Relaxed crystal structures

BiNi2ScO6 (R3), relaxed in r2SCAN:
{"group": "R3", "cell": {"a": 5.253, "c": 14.133}, "sites": [["Bi", "3a", 0, 0, 0], ["Ni", "3a", 0, 0, 0.2042], ["Ni", "3a", 0, 0, 0.7037], ["Sc", "3a", 0, 0, 0.4974], ["O", "9b", 0.0379, 0.6803, 0.7719], ["O", "9b", 0.0433, 0.3584, 0.2723]]}

Bi2CuO4 (P4/ncc), relaxed in r2SCAN:
{"group": "P4/ncc", "origin": 2, "cell": {"a": 8.497, "c": 5.849}, "sites": [["Bi", "8f", 0.0815, 0.9185, 0.25], ["Cu", "4c", 0.25, 0.25, 0.0772], ["O", "16g", 0.0488, 0.1439, 0.0895]]}

Gd2BiO2 (I4/mmm), relaxed in r2SCAN:
{"group": "I4/mmm", "cell": {"a": 3.908, "c": 13.643}, "sites": [["Gd", "4e", 0, 0, 0.3335], ["Bi", "2a", 0, 0, 0], ["O", "4d", 0, 0.5, 0.25]]}

BiCo2O6 (P-31m), relaxed in r2SCAN:
{"group": "P-31m", "cell": {"a": 4.863, "c": 4.613}, "sites": [["Bi", "1a", 0, 0, 0], ["Co", "2d", "1/3", "2/3", 0.5], ["O", "6k", 0.3741, 0, 0.2786]]}

Bi2Cu5B4O14 (P-1), relaxed in r2SCAN:
{"group": "P-1", "cell": {"a": 3.524, "b": 9.124, "c": 10.13, "alpha": 68.03, "beta": 81.92, "gamma": 83.18}, "sites": [["Bi", "2i", 0.0102, 0.3551, 0.3274], ["Cu", "1a", 0, 0, 0], ["Cu", "1e", 0.5, 0.5, 0], ["Cu", "1f", 0.5, 0, 0.5], ["Cu", "2i", 0.4495, 0.8217, 0.8476], ["B", "2i", 0.0124, 0.8663, 0.3087], ["B", "2i", 0.3671, 0.7053, 0.1684], ["O", "2i", 0.0662, 0.1272, 0.5585], ["O", "2i", 0.1025, 0.0116, 0.8086], ["O", "2i", 0.1453, 0.3431, 0.118], ["O", "2i", 0.2149, 0.7298, 0.294], ["O", "2i", 0.3875, 0.8276, 0.0399], ["O", "2i", 0.4428, 0.8032, 0.6648], ["O", "2i", 0.4902, 0.5534, 0.178]]}

BiCo2O6 (P42/mnm), relaxed in r2SCAN:
{"group": "P4_2/mnm", "cell": {"a": 4.511, "c": 9.211}, "sites": [["Bi", "2a", 0, 0, 0], ["Co", "4e", 0, 0, 0.3313], ["O", "4f", 0.3266, 0.3266, 0], ["O", "8j", 0.2944, 0.2944, 0.32]]}
